Relaxed point defects in AgBi5Nb4O18 (Cm)

Each is one defect in a periodic cell, named by the atoms that it adds and removes. Nearby atoms may have rearranged, and its site needn't be the most stable one. Unless it was free, the lattice is the bulk crystal's, which may come from another functional.

Bi in place of one O atom (Ag4Bi21Nb16O71, charge +2, atomic moments summing to 0.8 μB), loosely relaxed in r2SCAN:
112
Lattice="11.0045 0 -0.003 5.3464 0 11.0926 2.829 -12.5317 -5.5478" pbc="T T T"
O 6.729 -10.874 -4.137
O 12.251 -10.854 -4.148
O 7.946 -8.617 -3.018
Nb 13.812 -10.441 -2.905
O 2.516 -8.574 -2.901
Nb 8.309 -10.462 -2.842
Bi 5.461 -12.522 -2.564
Bi 11.007 -12.51 -2.621
Bi 11.334 -7.69 -2.472
Bi 5.763 -7.597 -2.481
O 4.546 -10.42 -1.933
O 10.042 -10.369 -1.909
O 12.643 -10.922 -1.457
O 7.172 -10.905 -1.396
O 4.408 -6.15 -1.367
O 7.209 -6.439 -1.319
O 12.568 -6.286 -1.275
O 9.891 -6.474 -1.16
O 10.647 -12.522 -0.403
O 5.957 -8.588 -0.354
O 16.184 -12.495 -0.336
O 11.556 -8.648 -0.269
O 8.739 -3.956 -0.33
Ag 13.793 -12.493 -0.164
O 3.257 -3.902 -0.233
Nb 5.439 -10.38 -0.059
Nb 8.193 -2.178 -0.091
Nb 2.716 -2.125 -0.097
Nb 11.018 -10.46 -0.043
Ag 10.977 -0.043 0
Bi 8.193 -7.569 0.244
Bi 13.671 -7.589 0.314
Bi 10.942 -5.053 0.289
Bi 5.366 -5.01 0.563
O 14.871 -10.024 0.896
O 6.614 -2.435 0.915
O 12.147 -2.333 0.902
O 9.434 -10.203 0.98
O 12.23 -10.883 1.392
O 6.648 -10.723 1.431
O 9.382 -1.714 1.365
O 3.922 -1.631 1.363
O 9.578 -6.268 1.504
O 12.315 -6.309 1.488
O 4.036 -6.359 1.605
O 6.868 -6.356 1.562
O 14.454 -12.304 2.327
O 5.962 -0.011 2.421
O 11.462 -0.008 2.412
O 13.326 -8.499 2.581
O 10.625 -3.975 2.632
Nb 5.403 -2.067 2.645
Nb 10.95 -2.121 2.649
Nb 8.225 -10.349 2.679
Nb 13.756 -10.324 2.71
O 5.076 -3.955 2.661
Bi 10.722 -12.467 2.941
O 7.917 -8.535 2.853
Bi 11.115 -7.599 3.006
Bi 8.388 -5.043 2.998
Bi 5.657 -7.616 3.132
Bi 13.846 -5.064 3.088
O 9.952 -10.4 3.628
O 7.178 -2.135 3.578
O 12.675 -2.133 3.636
O 15.473 -10.233 3.651
O 7.059 -10.968 4.114
O 12.617 -10.863 4.117
O 4.284 -1.651 4.132
O 9.785 -1.61 4.076
O 9.654 -6.335 4.248
O 15.152 -6.352 4.306
O 12.371 -6.291 4.255
O 6.899 -6.232 4.34
O 10.565 -12.501 5.148
O 11.355 -8.6 5.235
O 8.627 -3.954 5.21
O 16.962 -8.592 5.317
O 14.021 -4.005 5.294
Nb 8.062 -2.188 5.357
Ag 13.708 -12.522 5.521
Nb 10.913 -10.418 5.504
Nb 16.401 -10.397 5.474
Nb 13.628 -2.181 5.47
Bi 10.894 -5.092 5.643
Ag 5.39 -0.002 5.554
Bi 13.561 -7.629 5.845
Bi 8.152 -7.524 5.809
Bi 5.361 -5.143 5.768
O 6.533 -2.383 6.44
O 9.309 -10.185 6.459
O 14.832 -10.221 6.472
O 12.015 -2.226 6.46
O 9.26 -1.62 6.841
O 14.84 -1.794 6.937
O 15.13 -6.473 7.031
O 12.283 -6.3 6.995
O 9.547 -6.18 7.015
O 6.825 -6.288 7.082
Nb 10.768 -1.487 7.993
O 5.75 -0.023 7.98
Nb 5.4 -2.203 8.193
O 16.191 -4.058 8.26
Bi 8.193 -5.088 8.545
Bi 13.889 0 8.528
Bi 14.074 -5.212 8.577
Bi 11.332 -4.01 8.833
O 12.477 -2.089 9.141
O 7.119 -2.116 9.161
O 15.186 -1.665 9.603
O 9.71 -1.456 9.57
O 13.279 -0.009 10.686

Bi in place of one O atom (Ag4Bi21Nb16O71, charge +4, atomic moments summing to 0.9 μB), loosely relaxed in r2SCAN:
112
Lattice="11.0045 0 -0.003 5.3464 0 11.0926 2.829 -12.5317 -5.5478" pbc="T T T"
O 6.688 -10.866 -4.106
O 12.251 -10.864 -4.124
O 8.789 -12.496 -3.182
O 14.311 -12.495 -3.113
O 7.79 -8.63 -2.972
Nb 13.8 -10.442 -2.885
O 2.444 -8.565 -2.923
Nb 8.347 -10.527 -2.838
Bi 11.261 -7.703 -2.458
Bi 5.723 -8.138 -2.378
O 4.579 -10.336 -1.921
O 10.022 -10.338 -1.88
O 6.964 -6.354 -1.495
O 4.253 -6.085 -1.532
O 7.179 -10.956 -1.407
O 12.664 -10.904 -1.421
O 12.465 -6.294 -1.25
O 9.795 -6.361 -1.222
O 10.725 -12.512 -0.276
O 16.166 -12.513 -0.296
O 5.981 -8.659 -0.339
O 11.54 -8.608 -0.306
O 8.767 -3.952 -0.263
O 3.169 -3.985 -0.067
Nb 2.794 -2.159 -0.093
Nb 8.225 -2.164 -0.085
Nb 5.453 -10.545 0.008
Nb 11.01 -10.446 -0.024
Ag 0.058 -0.029 0.007
Bi 8.149 -7.483 0.176
Bi 13.62 -7.601 0.287
Bi 10.945 -5.049 0.305
Bi 5.314 -4.923 0.553
O 9.407 -10.137 0.942
O 14.908 -10.143 0.96
O 6.65 -2.392 0.96
O 12.181 -2.284 0.985
O 6.711 -10.785 1.426
O 12.188 -10.77 1.441
O 9.37 -1.652 1.436
O 3.903 -1.588 1.431
O 4.065 -6.337 1.534
O 6.817 -6.32 1.49
O 9.579 -6.304 1.464
O 12.325 -6.328 1.49
O 14.192 -12.422 2.352
O 13.367 -8.491 2.579
O 5.122 -3.968 2.589
Nb 5.452 -2.05 2.649
Nb 10.988 -2.109 2.578
Nb 8.285 -10.34 2.669
Nb 13.757 -10.31 2.744
O 10.613 -3.974 2.68
O 7.936 -8.523 2.76
Bi 8.308 -5.033 2.905
Bi 10.88 -12.507 2.98
Bi 11.097 -7.637 2.991
Bi 13.855 -5.093 2.993
Bi 8.259 -0.058 2.978
Bi 2.675 -0.036 2.954
Bi 5.668 -7.633 3.092
O 10.011 -10.426 3.599
O 15.478 -10.254 3.677
O 7.114 -2.018 3.683
O 12.602 -2.118 3.755
O 7.096 -10.986 4.084
O 4.271 -1.647 4.147
O 9.783 -1.544 4.103
O 12.641 -10.884 4.152
O 9.628 -6.318 4.166
O 12.365 -6.276 4.185
O 15.156 -6.376 4.266
O 6.899 -6.244 4.292
O 8.574 -3.933 4.984
O 10.645 -12.491 5.152
O 16.098 -12.462 5.208
O 11.394 -8.593 5.214
Bi 10.818 -4.846 5.216
O 14.132 -4.02 5.247
O 17.121 -8.605 5.291
Nb 8.219 -2.159 5.431
Ag 10.945 -0.025 5.443
Nb 10.911 -10.407 5.515
Nb 16.399 -10.391 5.516
Nb 13.674 -2.23 5.469
Ag 5.464 -0.042 5.525
Bi 5.321 -5.091 5.659
Bi 8.078 -7.482 5.83
Bi 13.46 -7.482 5.887
O 9.309 -10.119 6.461
O 14.857 -10.053 6.507
O 6.645 -2.408 6.533
O 12.108 -2.496 6.613
O 12.117 -6.035 6.85
O 15.069 -6.283 7.038
O 9.533 -5.574 6.962
O 9.423 -2.036 6.974
O 14.863 -1.775 6.971
O 6.781 -6.241 7.085
O 5.882 -0.025 7.968
Nb 5.469 -2.082 8.13
Nb 11.006 -1.696 8.124
Bi 11.059 -4.981 8.423
O 16.228 -4.008 8.381
Bi 7.859 -4.929 8.549
Bi 14.237 -4.924 8.574
Bi 13.915 0.001 8.622
O 12.568 -2.13 9.247
O 7.108 -2.107 9.267
O 15.205 -1.553 9.648
O 9.796 -1.754 9.655
Ag 10.866 -0.03 11.04

Bi in place of one O atom (Ag4Bi21Nb16O71, charge -2, atomic moments summing to 0.9 μB), loosely relaxed in r2SCAN:
112
Lattice="11.0045 0 -0.003 5.3464 0 11.0926 2.829 -12.5317 -5.5478" pbc="T T T"
O 6.752 -10.814 -4.122
O 12.258 -10.693 -4.083
O 14.278 -12.5 -3.12
Nb 8.323 -10.458 -2.81
Nb 13.819 -10.402 -2.84
O 7.95 -8.615 -2.828
O 2.508 -8.552 -2.729
Bi 5.782 -7.658 -2.483
Bi 11.275 -7.68 -2.518
O 4.585 -10.383 -1.925
O 10.07 -10.4 -1.914
O 7.202 -10.948 -1.368
O 12.682 -10.935 -1.392
O 7.102 -6.388 -1.269
O 12.458 -6.309 -1.25
O 4.179 -6.466 -1.192
O 9.806 -6.485 -1.215
O 10.652 -12.515 -0.404
O 6.006 -8.609 -0.371
O 8.658 -3.993 -0.396
O 16.204 -12.446 -0.343
O 11.466 -8.652 -0.299
O 3.214 -3.947 -0.207
Nb 8.214 -2.198 -0.156
Nb 2.763 -2.138 -0.124
Nb 11.018 -10.466 -0.027
Nb 5.465 -10.405 -0.036
Ag 10.972 -0.02 0.028
Bi 8.212 -7.582 0.214
Bi 13.682 -7.594 0.211
Bi 10.956 -5.117 0.153
Bi 5.366 -5.072 0.331
O 14.906 -10.011 0.924
O 6.634 -2.407 0.916
O 12.172 -2.303 0.943
O 9.441 -10.205 0.983
O 12.233 -10.864 1.416
O 6.681 -10.686 1.438
O 9.6 -6.269 1.447
O 9.374 -1.729 1.381
O 3.898 -1.625 1.39
O 6.894 -6.344 1.515
O 12.333 -6.271 1.456
O 4.032 -6.382 1.566
O 8.593 -12.51 2.447
O 14.488 -12.287 2.354
O 5.978 -0.008 2.408
O 5.083 -3.977 2.621
Nb 10.947 -2.152 2.577
Nb 5.423 -2.127 2.603
Nb 8.228 -10.353 2.714
Nb 13.774 -10.336 2.732
O 13.332 -8.52 2.651
O 10.652 -3.99 2.66
O 7.928 -8.513 2.784
Bi 8.174 -0.018 2.936
Bi 10.746 -12.48 2.969
Bi 11.141 -7.612 2.986
Bi 8.413 -5.08 2.956
Bi 13.852 -5.101 2.983
Bi 2.625 -0.022 2.985
Bi 5.663 -7.603 3.066
O 9.982 -10.371 3.629
O 15.473 -10.203 3.68
O 7.123 -2.133 3.653
O 12.636 -2.079 3.674
O 12.638 -10.898 4.147
O 4.258 -1.668 4.14
O 9.757 -1.631 4.084
O 7.135 -10.837 4.2
O 9.599 -6.418 4.192
O 12.459 -6.348 4.191
O 15.166 -6.34 4.264
O 6.895 -6.215 4.28
O 10.543 -12.453 5.186
O 11.371 -8.602 5.173
O 16.908 -8.536 5.239
O 16.202 -12.395 5.269
O 8.643 -3.995 5.286
O 13.98 -4.021 5.365
Nb 8.158 -2.197 5.366
Nb 13.659 -2.185 5.439
Ag 10.973 -0.002 5.404
Ag 13.763 -12.524 5.537
Nb 10.915 -10.409 5.518
Nb 16.397 -10.361 5.513
Ag 5.416 -0.054 5.553
Bi 8.131 -7.565 5.695
Bi 13.624 -7.633 5.704
Bi 5.365 -5.159 5.782
Bi 10.888 -5.075 5.771
O 12.029 -2.088 6.437
O 9.339 -10.115 6.506
O 14.826 -10.13 6.513
O 6.567 -2.339 6.485
O 12.342 -6.427 6.943
O 9.242 -1.587 6.911
O 15.113 -6.484 6.968
O 6.792 -6.368 7.004
O 9.506 -6.366 6.966
O 14.797 -1.744 6.993
Nb 10.801 -1.504 8.038
Nb 5.405 -2.208 8.134
O 16.14 -4.043 8.221
Bi 13.873 -5.178 8.504
Bi 8.306 -5.126 8.521
Bi 11.07 -4.098 8.536
Bi 13.876 -0.043 8.595
O 7.083 -2.088 9.219
O 12.625 -1.785 9.238
O 9.68 -1.436 9.637
O 15.244 -1.633 9.676

Bi in place of one Ag atom (Ag3Bi21Nb16O72, charge +2), relaxed in r2SCAN:
112
Lattice="11.0045 0 -0.003 5.3464 0 11.0926 2.829 -12.5317 -5.5478" pbc="T T T"
O 12.327 -10.94 -4.223
O 6.742 -10.826 -4.159
O 2.477 -8.555 -2.959
Nb 8.292 -10.414 -2.859
O 7.961 -8.566 -2.909
Nb 13.809 -10.382 -2.848
Bi 5.739 -7.527 -2.498
Bi 11.217 -7.521 -2.517
O 4.541 -10.393 -1.938
O 10.04 -10.403 -1.926
O 7.143 -10.909 -1.42
O 12.659 -10.886 -1.437
O 4.238 -6.319 -1.255
O 9.746 -6.315 -1.273
O 6.996 -6.219 -1.256
O 12.499 -6.242 -1.277
O 5.953 -8.579 -0.291
O 11.457 -8.582 -0.297
O 3.138 -3.999 -0.214
O 8.715 -3.966 -0.249
Nb 5.477 -10.385 -0.06
Nb 10.985 -10.388 -0.079
Nb 2.774 -2.177 -0.09
Nb 8.215 -2.167 -0.096
Bi 10.994 0 0.119
Bi 10.914 -5.036 0.236
Bi 8.164 -7.505 0.255
Bi 13.663 -7.504 0.254
Bi 5.405 -5.041 0.262
O 12.099 -2.168 0.84
O 9.388 -10.194 0.907
O 14.896 -10.187 0.934
O 6.669 -2.332 0.94
O 9.497 -1.591 1.326
O 6.665 -10.826 1.403
O 12.173 -10.823 1.397
O 3.911 -1.707 1.391
O 4.104 -6.291 1.518
O 6.841 -6.258 1.501
O 9.601 -6.276 1.496
O 12.346 -6.262 1.497
O 5.941 0 2.421
O 11.481 0.001 2.378
Nb 8.236 -10.384 2.645
O 7.891 -8.546 2.624
O 5.132 -3.965 2.642
O 10.653 -3.976 2.587
Nb 13.704 -10.409 2.671
O 13.389 -8.567 2.667
Nb 5.462 -2.118 2.689
Nb 10.98 -2.149 2.7
Bi 5.643 -7.515 3.03
Bi 11.147 -7.494 3.023
Bi 8.389 -5.01 3.032
Bi 13.915 -5.004 3.046
Bi 2.693 0.001 2.976
Bi 8.105 0.001 2.955
O 9.968 -10.384 3.607
O 15.472 -10.396 3.632
O 7.211 -2.128 3.622
O 12.717 -2.137 3.607
O 7.121 -10.887 4.146
O 12.561 -10.892 4.148
O 4.315 -1.622 4.129
O 9.831 -1.645 4.112
O 9.671 -6.29 4.271
O 15.172 -6.312 4.288
O 6.917 -6.217 4.276
O 12.414 -6.213 4.29
O 7.86 0 5.175
O 13.337 0.001 5.171
O 16.892 -8.566 5.297
O 11.316 -8.533 5.331
O 14.127 -3.952 5.254
O 8.626 -3.949 5.251
Nb 16.391 -10.365 5.448
Nb 10.95 -10.354 5.455
Nb 8.156 -2.143 5.469
Nb 13.652 -2.145 5.485
Ag 10.918 0 5.542
Ag 5.416 0 5.561
Bi 8.086 -7.496 5.786
Bi 13.582 -7.491 5.808
Bi 5.333 -5.025 5.802
Bi 10.833 -5.028 5.8
O 9.271 -10.362 6.388
O 14.845 -10.2 6.485
O 6.559 -2.337 6.455
O 12.066 -2.344 6.481
O 9.342 -1.709 6.947
O 14.838 -1.705 6.949
O 6.771 -6.255 7.044
O 9.518 -6.269 7.045
O 15.017 -6.273 7.046
O 12.279 -6.24 7.062
O 5.879 0.001 8.032
O 11.379 0.001 8.002
O 10.56 -3.964 8.218
O 16.066 -3.985 8.171
Nb 5.406 -2.147 8.192
Nb 10.875 -2.123 8.219
Bi 8.053 0 8.486
Bi 13.547 0 8.477
Bi 8.318 -5.037 8.571
Bi 13.82 -5.017 8.576
O 7.138 -2.148 9.155
O 12.643 -2.135 9.181
O 9.732 -1.64 9.697
O 15.298 -1.644 9.692
O 7.675 0 10.697
O 13.349 0 10.704
Ag 10.876 -0.001 11.082

Bi in place of one Nb atom (Ag4Bi21Nb15O72, charge -2), loosely relaxed in r2SCAN:
112
Lattice="11.0045 0 -0.003 5.3464 0 11.0926 2.829 -12.5317 -5.5478" pbc="T T T"
O 12.204 -10.873 -4.164
O 6.737 -10.826 -4.175
Nb 8.318 -10.408 -2.917
Nb 13.781 -10.42 -2.943
O 2.469 -8.577 -2.943
O 7.972 -8.573 -2.83
Bi 5.497 -12.475 -2.637
Bi 11.232 -7.485 -2.516
Bi 5.785 -7.493 -2.432
O 4.554 -10.432 -2.145
O 10.043 -10.423 -1.945
O 7.186 -11.038 -1.517
O 12.676 -10.919 -1.449
O 4.253 -6.266 -1.277
O 9.788 -6.271 -1.293
O 12.522 -6.195 -1.306
O 7.05 -6.124 -1.282
O 10.699 -12.52 -0.363
O 11.494 -8.587 -0.335
O 5.997 -8.29 -0.264
O 3.248 -3.974 -0.273
O 8.772 -3.949 -0.294
Nb 10.981 -10.378 -0.067
Nb 2.725 -2.145 -0.065
Ag 13.738 -12.437 0.016
Bi 5.426 -10.345 -0.027
Nb 8.248 -2.139 -0.047
Ag 11.009 -0.032 -0.013
Bi 8.107 -7.5 0.248
Bi 13.713 -7.444 0.174
Bi 5.411 -4.97 0.291
Bi 10.898 -4.992 0.317
O 9.388 -10.135 0.889
O 6.657 -2.432 0.903
O 12.153 -2.407 0.917
O 14.461 -9.83 0.958
O 3.94 -1.736 1.39
O 9.397 -1.701 1.412
O 6.847 -11.138 1.507
O 12.063 -10.798 1.487
O 4.118 -6.261 1.508
O 9.598 -6.263 1.522
O 12.363 -6.284 1.511
O 6.876 -6.197 1.529
O 6.009 -0.053 2.361
O 11.465 -0.084 2.41
O 10.577 -3.973 2.536
O 7.828 -8.592 2.577
O 5.145 -3.974 2.608
Nb 8.2 -10.443 2.674
Nb 13.726 -10.303 2.679
Nb 5.486 -2.092 2.677
Nb 11.02 -2.118 2.707
Bi 11.001 -12.474 2.974
Bi 5.663 -7.475 3.013
Bi 8.42 -4.981 3.03
Bi 8.181 0.001 2.958
O 13.352 -8.528 3.092
Bi 11.155 -7.477 3.056
Bi 13.944 -4.941 3.064
O 10 -10.445 3.591
O 15.5 -10.428 3.574
O 12.708 -2.359 3.601
O 7.241 -2.142 3.618
O 12.518 -10.988 4.135
O 4.361 -1.671 4.129
O 9.859 -1.657 4.149
O 7.1 -10.886 4.184
O 9.669 -6.281 4.288
O 15.17 -6.3 4.282
O 6.933 -6.219 4.275
O 12.401 -6.152 4.297
O 13.226 -0.227 5.049
O 14.199 -3.985 5.217
O 16.87 -8.573 5.261
O 11.322 -8.545 5.301
O 8.617 -3.956 5.28
Nb 10.915 -10.369 5.434
Nb 16.416 -10.379 5.434
Nb 13.656 -2.156 5.486
Nb 8.176 -2.135 5.473
Ag 5.427 -0.022 5.547
Bi 13.59 -7.441 5.732
Bi 8.108 -7.465 5.795
Bi 5.339 -4.971 5.838
Bi 10.841 -4.981 5.86
O 9.259 -10.266 6.356
O 14.801 -10.198 6.417
O 6.577 -2.323 6.445
O 12.092 -2.464 6.482
O 9.372 -1.709 6.929
O 14.834 -1.712 6.946
O 15.039 -6.262 7.027
O 6.778 -6.245 7.04
O 9.503 -6.242 7.041
O 12.305 -6.203 7.047
O 11.41 -0.024 7.933
O 5.987 -0.066 8.031
O 16.095 -3.958 8.074
O 10.548 -3.971 8.159
Nb 5.453 -2.084 8.234
Nb 10.916 -2.105 8.224
Bi 13.59 -0.046 8.504
Bi 8.344 -4.95 8.589
Bi 13.88 -4.955 8.577
O 7.153 -2.272 9.185
O 12.654 -2.172 9.165
O 9.783 -1.675 9.682
O 15.282 -1.651 9.667
O 7.764 -0.079 10.737
O 13.273 -0.033 10.725
Ag 10.86 -0.006 11.053
